Relaxed structures from a DFT study of these cases:
- a 2-atom Au cluster on Si(100)-(2×1), with one H on each dimer atom
- a single Au adatom on Si(100)-(2×1), with one H on each dimer atom
- a 3-atom Au cluster on Si(100)-(2×1), with one H on each dimer atom

They can include metastable forms and reference structures, such as a clean host or a free molecule. Learned potentials proposed many of the starting structures, and made any amorphous part.

A slab (AuH24Si56, net moment 1 μB), relaxed in r2SCAN+rVV10 with the first 32 atoms held:
81
Lattice="10.8715 0 0 0 10.8715 0 0 0 28.8" pbc="T T F"
H 0.804 0.807 2.006
H 6.238 0.805 2
H 1.911 1.913 2.006
H 7.349 1.916 2
H 3.522 3.525 2.006
H 8.956 3.523 2
H 4.629 4.631 2.006
H 10.066 4.633 2
H 0.802 6.241 2
H 6.24 6.243 2.006
H 7.347 7.349 2.006
H 1.913 7.351 2
H 3.52 8.959 2
H 8.958 8.961 2.006
H 4.631 10.069 2
H 10.064 10.067 2.006
Si -0.001 0.001 2.928
Si 5.434 0.001 2.928
Si 2.716 2.719 2.928
Si 8.152 2.719 2.928
Si -0.001 5.437 2.928
Si 5.434 5.437 2.928
Si 2.716 8.155 2.928
Si 8.152 8.155 2.928
Si 4.076 1.36 4.287
Si 9.511 1.36 4.287
Si 1.358 4.078 4.287
Si 6.793 4.078 4.287
Si 4.076 6.796 4.287
Si 9.511 6.796 4.287
Si 1.358 9.514 4.287
Si 6.793 9.514 4.287
Si 8.149 0.016 5.644
Si 5.437 2.704 5.644
Si 10.845 2.745 5.645
Si 2.702 5.44 5.644
Si 8.174 5.415 5.641
Si 0.014 8.152 5.644
Si 5.412 8.177 5.641
Si 2.742 10.847 5.646
Si 1.358 1.36 6.917
Si 6.793 6.796 6.917
Si 6.793 1.36 7.037
Si 4.048 4.05 6.966
Si 1.358 6.796 7.036
Si 9.539 9.541 6.966
Si 9.507 4.082 7.083
Si 4.08 9.51 7.083
Si 5.431 5.433 8.234
Si 8.156 8.159 8.234
Si 0.043 0.045 8.304
Si 2.672 2.675 8.304
Si 5.471 0.003 8.448
Si 8.116 2.717 8.448
Si 0.001 5.474 8.448
Si 2.714 8.118 8.448
Si 9.539 1.321 9.727
Si 4.048 1.399 9.727
Si 1.397 4.051 9.727
Si 6.711 4.152 9.723
Si 4.15 6.713 9.723
Si 9.437 6.878 9.723
Si 6.876 9.439 9.723
Si 1.319 9.541 9.727
Si 4.926 3.22 10.948
Si 3.217 4.928 10.948
Si 7.645 5.944 10.934
Si 5.941 7.648 10.934
Si 10.369 8.664 10.948
Si 8.661 10.372 10.948
Si 10.809 2.78 11.049
Si 2.778 10.811 11.049
H 9.898 3.691 11.817
H 3.688 9.901 11.817
Au 1.358 1.36 12.282
H 5.308 2.854 12.344
H 2.851 5.311 12.344
H 8.013 5.576 12.332
H 5.573 8.016 12.332
H 10.736 8.281 12.344
H 8.279 10.738 12.344

A slab (AuH24Si56, net moment 1 μB), relaxed in PBEsol with the first 32 atoms held:
81
Lattice="10.8715 0 0 0 10.8715 0 0 0 28.8" pbc="T T F"
H 0.804 0.807 2.006
H 6.238 0.805 2
H 1.911 1.913 2.006
H 7.349 1.916 2
H 3.522 3.525 2.006
H 8.956 3.523 2
H 4.629 4.631 2.006
H 10.066 4.633 2
H 0.802 6.241 2
H 6.24 6.243 2.006
H 7.347 7.349 2.006
H 1.913 7.351 2
H 3.52 8.959 2
H 8.958 8.961 2.006
H 4.631 10.069 2
H 10.064 10.067 2.006
Si -0.001 0.001 2.928
Si 5.434 0.001 2.928
Si 2.716 2.719 2.928
Si 8.152 2.719 2.928
Si -0.001 5.437 2.928
Si 5.434 5.437 2.928
Si 2.716 8.155 2.928
Si 8.152 8.155 2.928
Si 4.076 1.36 4.287
Si 9.511 1.36 4.287
Si 1.358 4.078 4.287
Si 6.793 4.078 4.287
Si 4.076 6.796 4.287
Si 9.511 6.796 4.287
Si 1.358 9.514 4.287
Si 6.793 9.514 4.287
Si 8.149 0.016 5.641
Si 5.437 2.704 5.641
Si 10.842 2.747 5.641
Si 2.702 5.44 5.64
Si 8.176 5.413 5.638
Si 0.013 8.152 5.64
Si 5.411 8.179 5.638
Si 2.745 10.845 5.641
Si 1.358 1.36 6.903
Si 6.793 6.796 6.908
Si 6.793 1.36 7.029
Si 4.047 4.05 6.961
Si 1.358 6.796 7.029
Si 9.539 9.542 6.961
Si 9.508 4.082 7.079
Si 4.079 9.51 7.079
Si 5.432 5.434 8.224
Si 8.155 8.158 8.224
Si 0.044 0.046 8.292
Si 2.672 2.674 8.292
Si 5.471 0.002 8.439
Si 8.115 2.718 8.439
Si 0 5.474 8.439
Si 2.715 8.118 8.439
Si 9.539 1.32 9.712
Si 4.048 1.401 9.712
Si 1.398 4.05 9.712
Si 6.712 4.153 9.709
Si 4.15 6.714 9.709
Si 9.437 6.878 9.709
Si 6.875 9.439 9.709
Si 1.317 9.541 9.712
Si 4.922 3.224 10.925
Si 3.222 4.925 10.925
Si 7.644 5.946 10.915
Si 5.943 7.646 10.915
Si 10.365 8.667 10.925
Si 8.665 10.367 10.925
Si 10.807 2.782 11.026
Si 2.78 10.809 11.026
H 9.893 3.696 11.812
H 3.694 9.896 11.813
Au 1.358 1.36 12.251
H 5.301 2.86 12.335
H 2.857 5.304 12.335
H 8.017 5.573 12.325
H 5.57 8.019 12.325
H 10.729 8.288 12.335
H 8.286 10.732 12.335

A slab (AuH24Si56, net moment 1 μB), relaxed in rev-vdW-DF2 with the first 32 atoms held:
81
Lattice="10.8715 0 0 0 10.8715 0 0 0 28.8" pbc="T T F"
H 0.804 0.807 2.006
H 6.238 0.805 2
H 1.911 1.913 2.006
H 7.349 1.916 2
H 3.522 3.525 2.006
H 8.956 3.523 2
H 4.629 4.631 2.006
H 10.066 4.633 2
H 0.802 6.241 2
H 6.24 6.243 2.006
H 7.347 7.349 2.006
H 1.913 7.351 2
H 3.52 8.959 2
H 8.958 8.961 2.006
H 4.631 10.069 2
H 10.064 10.067 2.006
Si -0.001 0.001 2.928
Si 5.434 0.001 2.928
Si 2.716 2.719 2.928
Si 8.152 2.719 2.928
Si -0.001 5.437 2.928
Si 5.434 5.437 2.928
Si 2.716 8.155 2.928
Si 8.152 8.155 2.928
Si 4.076 1.36 4.287
Si 9.511 1.36 4.287
Si 1.358 4.078 4.287
Si 6.793 4.078 4.287
Si 4.076 6.796 4.287
Si 9.511 6.796 4.287
Si 1.358 9.514 4.287
Si 6.793 9.514 4.287
Si 8.151 0.015 5.654
Si 5.436 2.705 5.654
Si 10.845 2.745 5.655
Si 2.703 5.438 5.654
Si 8.174 5.415 5.651
Si 0.013 8.154 5.654
Si 5.413 8.177 5.651
Si 2.742 10.847 5.655
Si 1.358 1.36 6.935
Si 6.793 6.796 6.936
Si 4.047 4.049 6.988
Si 9.54 9.542 6.988
Si 6.793 1.36 7.052
Si 9.508 4.082 7.101
Si 1.358 6.796 7.052
Si 4.079 9.51 7.101
Si 0.044 0.047 8.334
Si 2.671 2.674 8.334
Si 5.431 5.434 8.262
Si 8.156 8.158 8.262
Si 5.471 0.004 8.473
Si 8.116 2.716 8.473
Si 0.002 5.473 8.473
Si 2.713 8.118 8.473
Si 9.538 1.322 9.765
Si 4.049 1.398 9.765
Si 1.395 4.052 9.765
Si 6.713 4.151 9.757
Si 4.149 6.715 9.757
Si 9.438 6.877 9.757
Si 6.874 9.441 9.757
Si 1.32 9.54 9.765
Si 4.93 3.219 10.994
Si 3.216 4.932 10.994
Si 7.648 5.941 10.978
Si 5.939 7.65 10.978
Si 10.371 8.66 10.994
Si 8.657 10.373 10.994
Si 10.805 2.785 11.097
Si 2.782 10.807 11.097
H 9.887 3.702 11.867
H 3.699 9.89 11.867
Au 1.358 1.36 12.36
H 5.321 2.846 12.397
H 2.843 5.324 12.397
H 8.023 5.567 12.384
H 5.564 8.025 12.384
H 10.743 8.268 12.397
H 8.266 10.746 12.397

A slab (Au2H24Si56), relaxed in r2SCAN+rVV10 with the first 32 atoms held:
82
Lattice="10.8715 0 0 0 10.8715 0 0 0 28.8" pbc="T T F"
H 0.804 0.807 2.006
H 6.238 0.805 2
H 1.911 1.913 2.006
H 7.349 1.916 2
H 3.522 3.525 2.006
H 8.956 3.523 2
H 4.629 4.631 2.006
H 10.066 4.633 2
H 0.802 6.241 2
H 6.24 6.243 2.006
H 7.347 7.349 2.006
H 1.913 7.351 2
H 3.52 8.959 2
H 8.958 8.961 2.006
H 4.631 10.069 2
H 10.064 10.067 2.006
Si -0.001 0.001 2.928
Si 5.434 0.001 2.928
Si 2.716 2.719 2.928
Si 8.152 2.719 2.928
Si -0.001 5.437 2.928
Si 5.434 5.437 2.928
Si 2.716 8.155 2.928
Si 8.152 8.155 2.928
Si 4.076 1.36 4.287
Si 9.511 1.36 4.287
Si 1.358 4.078 4.287
Si 6.793 4.078 4.287
Si 4.076 6.796 4.287
Si 9.511 6.796 4.287
Si 1.358 9.514 4.287
Si 6.793 9.514 4.287
Si 8.124 0.024 5.639
Si 5.458 2.695 5.647
Si 10.848 2.741 5.64
Si 8.177 5.412 5.646
Si 2.694 5.465 5.639
Si 0.023 8.131 5.647
Si 5.412 8.178 5.644
Si 2.742 10.848 5.647
Si 1.356 1.362 6.914
Si 4.071 4.084 6.912
Si 6.793 6.796 6.92
Si 9.505 9.518 6.912
Si 6.79 1.349 7.088
Si 9.515 4.074 7.084
Si 1.369 6.799 7.087
Si 4.08 9.509 7.09
Si 10.866 0.001 8.223
Si 2.717 2.723 8.223
Si 5.436 5.433 8.235
Si 8.156 8.153 8.235
Si 5.423 0.001 8.501
Si 8.159 2.702 8.477
Si 0.016 5.43 8.477
Si 2.716 8.166 8.501
Si 9.599 1.281 9.729
Si 3.964 1.43 9.719
Si 1.437 3.99 9.729
Si 6.711 4.123 9.708
Si 4.135 6.697 9.742
Si 9.466 6.878 9.708
Si 6.892 9.455 9.742
Si 1.288 9.626 9.719
Si 4.928 3.197 10.94
Si 7.697 5.892 10.893
Si 5.993 7.597 10.891
Si 10.393 8.661 10.94
Si 2.21 0.508 11.004
Si 0.509 2.209 10.962
Si 3.227 4.902 10.961
Si 8.687 10.362 10.961
H 0.088 2.63 12.33
H 5.316 2.815 12.331
H 8.043 5.546 12.304
H 10.774 8.273 12.331
H 2.854 5.295 12.352
H 8.295 10.735 12.352
H 6.197 7.391 12.61
Au 3.189 10.401 12.837
Au 5.068 8.522 12.973
H 4.124 9.472 14.074

A slab (Au2H24Si56), relaxed in r2SCAN+rVV10 with the first 32 atoms held:
82
Lattice="10.8715 0 0 0 10.8715 0 0 0 28.8" pbc="T T F"
H 0.804 0.807 2.006
H 6.238 0.805 2
H 1.911 1.913 2.006
H 7.349 1.916 2
H 3.522 3.525 2.006
H 8.956 3.523 2
H 4.629 4.631 2.006
H 10.066 4.633 2
H 0.802 6.241 2
H 6.24 6.243 2.006
H 7.347 7.349 2.006
H 1.913 7.351 2
H 3.52 8.959 2
H 8.958 8.961 2.006
H 4.631 10.069 2
H 10.064 10.067 2.006
Si -0.001 0.001 2.928
Si 5.434 0.001 2.928
Si 2.716 2.719 2.928
Si 8.152 2.719 2.928
Si -0.001 5.437 2.928
Si 5.434 5.437 2.928
Si 2.716 8.155 2.928
Si 8.152 8.155 2.928
Si 4.076 1.36 4.287
Si 9.511 1.36 4.287
Si 1.358 4.078 4.287
Si 6.793 4.078 4.287
Si 4.076 6.796 4.287
Si 9.511 6.796 4.287
Si 1.358 9.514 4.287
Si 6.793 9.514 4.287
Si 8.121 0.027 5.636
Si 10.85 2.744 5.641
Si 8.173 5.412 5.646
Si 2.697 5.456 5.644
Si 0.025 8.127 5.644
Si 5.412 8.179 5.643
Si 2.741 10.851 5.643
Si 5.458 2.699 5.652
Si 1.357 1.361 6.914
Si 4.072 4.08 6.933
Si 6.789 6.796 6.921
Si 9.499 9.513 6.896
Si 6.798 1.362 7.09
Si 9.512 4.075 7.083
Si 1.366 6.787 7.086
Si 4.081 9.517 7.082
Si 10.851 0.002 8.2
Si 2.724 2.702 8.247
Si 8.16 8.152 8.223
Si 5.433 5.442 8.251
Si 5.438 0.004 8.489
Si 8.169 2.713 8.494
Si 0.002 5.427 8.486
Si 2.708 8.169 8.476
Si 9.613 1.274 9.734
Si 3.991 1.415 9.747
Si 1.401 3.952 9.736
Si 6.736 4.162 9.727
Si 4.162 6.772 9.75
Si 9.451 6.878 9.716
Si 6.889 9.444 9.712
Si 1.286 9.63 9.676
Si 4.964 3.203 10.947
Si 3.24 4.884 10.857
Si 7.675 5.945 10.941
Si 10.392 8.671 10.916
Si 8.675 10.357 10.938
Si 2.272 0.435 11.022
Si 0.548 2.138 10.998
Si 5.993 7.662 10.956
H 8.051 5.566 12.335
H 10.757 8.293 12.315
H 8.292 10.727 12.332
H 0.12 2.575 12.359
H 5.299 2.881 12.364
H 2.807 5.101 12.437
H 5.687 8.049 12.364
Au 2.992 6.824 12.487
Au 2.732 9.544 12.473
H 2.989 8.149 13.563

A slab (Au2H24Si56), relaxed in PBEsol with the first 32 atoms held:
82
Lattice="10.8715 0 0 0 10.8715 0 0 0 28.8" pbc="T T F"
H 0.804 0.807 2.006
H 6.238 0.805 2
H 1.911 1.913 2.006
H 7.349 1.916 2
H 3.522 3.525 2.006
H 8.956 3.523 2
H 4.629 4.631 2.006
H 10.066 4.633 2
H 0.802 6.241 2
H 6.24 6.243 2.006
H 7.347 7.349 2.006
H 1.913 7.351 2
H 3.52 8.959 2
H 8.958 8.961 2.006
H 4.631 10.069 2
H 10.064 10.067 2.006
Si -0.001 0.001 2.928
Si 5.434 0.001 2.928
Si 2.716 2.719 2.928
Si 8.152 2.719 2.928
Si -0.001 5.437 2.928
Si 5.434 5.437 2.928
Si 2.716 8.155 2.928
Si 8.152 8.155 2.928
Si 4.076 1.36 4.287
Si 9.511 1.36 4.287
Si 1.358 4.078 4.287
Si 6.793 4.078 4.287
Si 4.076 6.796 4.287
Si 9.511 6.796 4.287
Si 1.358 9.514 4.287
Si 6.793 9.514 4.287
Si 8.123 0.026 5.636
Si 5.459 2.695 5.644
Si 10.847 2.743 5.636
Si 8.178 5.411 5.642
Si 2.692 5.466 5.636
Si 0.023 8.13 5.644
Si 5.41 8.179 5.64
Si 2.743 10.846 5.642
Si 1.357 1.361 6.905
Si 4.071 4.084 6.906
Si 6.793 6.796 6.912
Si 9.505 9.518 6.906
Si 6.79 1.35 7.082
Si 9.515 4.074 7.078
Si 1.368 6.799 7.082
Si 4.08 9.509 7.083
Si 10.868 0.001 8.214
Si 2.716 2.721 8.214
Si 5.438 5.435 8.226
Si 8.155 8.152 8.226
Si 5.422 0.003 8.489
Si 8.161 2.703 8.468
Si 0.015 5.429 8.468
Si 2.715 8.167 8.489
Si 9.602 1.283 9.714
Si 3.962 1.426 9.706
Si 1.435 3.988 9.714
Si 6.712 4.123 9.694
Si 4.13 6.697 9.724
Si 9.466 6.877 9.695
Si 6.893 9.46 9.724
Si 1.292 9.627 9.706
Si 0.514 2.203 10.945
Si 4.924 3.199 10.916
Si 3.23 4.896 10.936
Si 7.69 5.899 10.874
Si 5.991 7.598 10.864
Si 10.39 8.665 10.916
Si 8.693 10.36 10.936
Si 2.21 0.508 10.994
H 0.093 2.625 12.326
H 5.307 2.824 12.322
H 2.861 5.287 12.342
H 8.031 5.559 12.301
H 10.765 8.283 12.322
H 8.303 10.728 12.342
H 6.21 7.378 12.605
Au 3.201 10.392 12.818
Au 5.072 8.521 12.927
H 4.13 9.465 14.046

A slab (Au2H24Si56), relaxed in rev-vdW-DF2 with the first 32 atoms held:
82
Lattice="10.8715 0 0 0 10.8715 0 0 0 28.8" pbc="T T F"
H 0.804 0.807 2.006
H 6.238 0.805 2
H 1.911 1.913 2.006
H 7.349 1.916 2
H 3.522 3.525 2.006
H 8.956 3.523 2
H 4.629 4.631 2.006
H 10.066 4.633 2
H 0.802 6.241 2
H 6.24 6.243 2.006
H 7.347 7.349 2.006
H 1.913 7.351 2
H 3.52 8.959 2
H 8.958 8.961 2.006
H 4.631 10.069 2
H 10.064 10.067 2.006
Si -0.001 0.001 2.928
Si 5.434 0.001 2.928
Si 2.716 2.719 2.928
Si 8.152 2.719 2.928
Si -0.001 5.437 2.928
Si 5.434 5.437 2.928
Si 2.716 8.155 2.928
Si 8.152 8.155 2.928
Si 4.076 1.36 4.287
Si 9.511 1.36 4.287
Si 1.358 4.078 4.287
Si 6.793 4.078 4.287
Si 4.076 6.796 4.287
Si 9.511 6.796 4.287
Si 1.358 9.514 4.287
Si 6.793 9.514 4.287
Si 8.125 0.023 5.649
Si 10.848 2.741 5.65
Si 2.695 5.465 5.649
Si 5.457 2.696 5.657
Si 8.176 5.413 5.656
Si 0.022 8.132 5.657
Si 5.412 8.177 5.655
Si 2.741 10.848 5.657
Si 1.356 1.361 6.934
Si 4.07 4.084 6.933
Si 6.793 6.797 6.942
Si 9.505 9.519 6.933
Si 6.789 1.347 7.103
Si 9.515 4.074 7.099
Si 1.37 6.8 7.103
Si 4.08 9.509 7.107
Si 10.866 0.001 8.253
Si 2.717 2.723 8.253
Si 5.436 5.434 8.265
Si 8.156 8.153 8.265
Si 5.422 0.002 8.527
Si 8.159 2.7 8.498
Si 0.017 5.431 8.498
Si 2.716 8.167 8.526
Si 6.713 4.118 9.741
Si 9.471 6.877 9.741
Si 9.596 1.283 9.763
Si 3.964 1.428 9.756
Si 1.434 3.993 9.763
Si 4.13 6.697 9.78
Si 6.893 9.459 9.78
Si 1.29 9.625 9.756
Si 7.705 5.885 10.933
Si 5.995 7.595 10.933
Si 0.502 2.216 11.006
Si 4.932 3.193 10.986
Si 3.223 4.902 11.009
Si 10.396 8.658 10.986
Si 8.687 10.366 11.009
Si 2.208 0.51 11.051
H 0.076 2.642 12.382
H 5.328 2.809 12.384
H 2.843 5.301 12.407
H 8.056 5.533 12.352
H 10.781 8.262 12.384
H 8.289 10.746 12.407
H 6.214 7.373 12.663
Au 3.183 10.41 12.908
Au 5.087 8.513 13.062
H 4.125 9.464 14.153

A slab (Au3H24Si56, net moment 1 μB), relaxed in r2SCAN+rVV10 with the first 32 atoms held:
83
Lattice="10.8715 0 0 0 10.8715 0 0 0 28.8" pbc="T T F"
H 0.804 0.807 2.006
H 6.238 0.805 2
H 1.911 1.913 2.006
H 7.349 1.916 2
H 3.522 3.525 2.006
H 8.956 3.523 2
H 4.629 4.631 2.006
H 10.066 4.633 2
H 0.802 6.241 2
H 6.24 6.243 2.006
H 7.347 7.349 2.006
H 1.913 7.351 2
H 3.52 8.959 2
H 8.958 8.961 2.006
H 4.631 10.069 2
H 10.064 10.067 2.006
Si -0.001 0.001 2.928
Si 5.434 0.001 2.928
Si 2.716 2.719 2.928
Si 8.152 2.719 2.928
Si -0.001 5.437 2.928
Si 5.434 5.437 2.928
Si 2.716 8.155 2.928
Si 8.152 8.155 2.928
Si 4.076 1.36 4.287
Si 9.511 1.36 4.287
Si 1.358 4.078 4.287
Si 6.793 4.078 4.287
Si 4.076 6.796 4.287
Si 9.511 6.796 4.287
Si 1.358 9.514 4.287
Si 6.793 9.514 4.287
Si 8.135 0.004 5.641
Si 5.449 2.716 5.644
Si 10.846 2.743 5.64
Si 8.177 5.412 5.647
Si 2.714 5.454 5.64
Si 0.003 8.14 5.644
Si 5.411 8.178 5.648
Si 2.741 10.849 5.643
Si 1.356 1.361 6.913
Si 6.794 6.795 6.923
Si 6.792 1.356 7.035
Si 4.106 4.115 6.962
Si 1.364 6.797 7.035
Si 9.476 9.483 6.963
Si 9.516 4.073 7.085
Si 4.074 9.515 7.087
Si 10.855 0.002 8.224
Si 2.715 2.736 8.222
Si 5.482 5.478 8.313
Si 8.112 8.107 8.311
Si 8.14 2.684 8.445
Si 0.034 5.449 8.443
Si 5.448 0.025 8.451
Si 2.695 8.14 8.454
Si 9.565 1.268 9.719
Si 4.023 1.466 9.699
Si 1.447 4.022 9.718
Si 6.765 4.111 9.735
Si 9.478 6.821 9.733
Si 6.831 9.47 9.746
Si 1.254 9.563 9.703
Si 4.121 6.756 9.753
Si 2.156 0.564 10.831
Si 0.451 2.264 10.927
Si 4.942 3.232 10.954
Si 3.231 4.936 10.963
Si 10.354 8.645 10.954
Si 8.649 10.356 10.963
Si 8.192 5.396 11.081
Si 5.382 8.212 11.109
H 9.127 4.457 11.783
Au 3.76 9.796 11.801
H 0.136 2.581 12.349
H 5.296 2.817 12.344
H 10.766 8.29 12.345
H 2.494 0.217 12.358
H 2.839 5.297 12.357
Au 6.886 6.789 12.394
H 8.286 10.746 12.357
Au 5.348 8.603 13.642
H 5.984 8.28 15.074

A slab (Au3H24Si56, net moment 1 μB), relaxed in PBEsol with the first 32 atoms held:
83
Lattice="10.8715 0 0 0 10.8715 0 0 0 28.8" pbc="T T F"
H 0.804 0.807 2.006
H 6.238 0.805 2
H 1.911 1.913 2.006
H 7.349 1.916 2
H 3.522 3.525 2.006
H 8.956 3.523 2
H 4.629 4.631 2.006
H 10.066 4.633 2
H 0.802 6.241 2
H 6.24 6.243 2.006
H 7.347 7.349 2.006
H 1.913 7.351 2
H 3.52 8.959 2
H 8.958 8.961 2.006
H 4.631 10.069 2
H 10.064 10.067 2.006
Si -0.001 0.001 2.928
Si 5.434 0.001 2.928
Si 2.716 2.719 2.928
Si 8.152 2.719 2.928
Si -0.001 5.437 2.928
Si 5.434 5.437 2.928
Si 2.716 8.155 2.928
Si 8.152 8.155 2.928
Si 4.076 1.36 4.287
Si 9.511 1.36 4.287
Si 1.358 4.078 4.287
Si 6.793 4.078 4.287
Si 4.076 6.796 4.287
Si 9.511 6.796 4.287
Si 1.358 9.514 4.287
Si 6.793 9.514 4.287
Si 8.136 0.005 5.639
Si 5.448 2.716 5.64
Si 10.845 2.744 5.638
Si 8.18 5.409 5.643
Si 2.713 5.454 5.637
Si 0.002 8.141 5.64
Si 5.409 8.18 5.644
Si 2.743 10.846 5.64
Si 1.358 1.36 6.905
Si 6.795 6.794 6.911
Si 6.79 1.356 7.028
Si 4.107 4.114 6.959
Si 1.363 6.8 7.027
Si 9.476 9.482 6.96
Si 9.516 4.073 7.081
Si 4.074 9.515 7.083
Si 10.861 0 8.219
Si 2.717 2.73 8.215
Si 5.485 5.477 8.304
Si 8.112 8.104 8.303
Si 5.449 0.023 8.443
Si 8.137 2.686 8.435
Si 0.033 5.452 8.432
Si 2.697 8.14 8.445
Si 9.562 1.268 9.701
Si 4.027 1.459 9.694
Si 1.447 4.026 9.699
Si 6.769 4.114 9.726
Si 4.121 6.756 9.737
Si 9.476 6.818 9.722
Si 6.83 9.468 9.732
Si 1.262 9.56 9.699
Si 2.136 0.585 10.809
Si 0.435 2.28 10.907
Si 4.939 3.238 10.933
Si 3.234 4.932 10.938
Si 10.35 8.647 10.932
Si 8.654 10.352 10.938
Si 8.187 5.403 11.075
Si 5.369 8.222 11.091
Au 3.74 9.823 11.722
H 9.132 4.455 11.784
H 2.494 0.221 12.347
H 0.122 2.596 12.342
H 5.288 2.831 12.338
H 2.841 5.287 12.345
H 10.752 8.297 12.338
H 8.297 10.742 12.346
Au 6.864 6.795 12.375
Au 5.255 8.571 13.589
H 5.846 8.208 15.038

A slab (Au3H24Si56, net moment 1 μB), relaxed in rev-vdW-DF2 with the first 32 atoms held:
83
Lattice="10.8715 0 0 0 10.8715 0 0 0 28.8" pbc="T T F"
H 0.804 0.807 2.006
H 6.238 0.805 2
H 1.911 1.913 2.006
H 7.349 1.916 2
H 3.522 3.525 2.006
H 8.956 3.523 2
H 4.629 4.631 2.006
H 10.066 4.633 2
H 0.802 6.241 2
H 6.24 6.243 2.006
H 7.347 7.349 2.006
H 1.913 7.351 2
H 3.52 8.959 2
H 8.958 8.961 2.006
H 4.631 10.069 2
H 10.064 10.067 2.006
Si -0.001 0.001 2.928
Si 5.434 0.001 2.928
Si 2.716 2.719 2.928
Si 8.152 2.719 2.928
Si -0.001 5.437 2.928
Si 5.434 5.437 2.928
Si 2.716 8.155 2.928
Si 8.152 8.155 2.928
Si 4.076 1.36 4.287
Si 9.511 1.36 4.287
Si 1.358 4.078 4.287
Si 6.793 4.078 4.287
Si 4.076 6.796 4.287
Si 9.511 6.796 4.287
Si 1.358 9.514 4.287
Si 6.793 9.514 4.287
Si 10.846 2.743 5.649
Si 2.715 5.454 5.65
Si 8.135 0.003 5.65
Si 5.448 2.716 5.654
Si 8.177 5.412 5.657
Si 0.002 8.141 5.654
Si 5.411 8.178 5.659
Si 2.741 10.848 5.654
Si 1.356 1.361 6.932
Si 6.794 6.795 6.944
Si 4.107 4.117 6.984
Si 9.474 9.481 6.984
Si 6.789 1.352 7.051
Si 9.515 4.074 7.102
Si 1.367 6.801 7.051
Si 4.075 9.515 7.107
Si 10.855 0.002 8.252
Si 2.715 2.736 8.25
Si 5.483 5.48 8.345
Si 8.11 8.107 8.345
Si 5.447 0.021 8.483
Si 8.136 2.682 8.465
Si 0.036 5.453 8.464
Si 2.698 8.14 8.484
Si 4.022 1.464 9.736
Si 1.256 9.564 9.74
Si 9.559 1.27 9.75
Si 1.446 4.029 9.75
Si 6.768 4.106 9.77
Si 4.124 6.76 9.798
Si 9.482 6.818 9.769
Si 6.827 9.466 9.794
Si 2.149 0.571 10.874
Si 0.438 2.277 10.965
Si 4.944 3.228 11.001
Si 3.228 4.939 11.01
Si 10.358 8.643 11.001
Si 8.648 10.36 11.01
Si 8.216 5.371 11.122
Si 5.394 8.198 11.18
H 9.169 4.415 11.797
Au 3.765 9.791 11.864
H 2.476 0.235 12.411
H 0.122 2.595 12.397
H 5.305 2.806 12.397
H 2.825 5.302 12.412
H 10.778 8.281 12.398
H 8.285 10.763 12.411
Au 6.906 6.746 12.473
Au 5.327 8.545 13.749
H 5.917 8.237 15.214
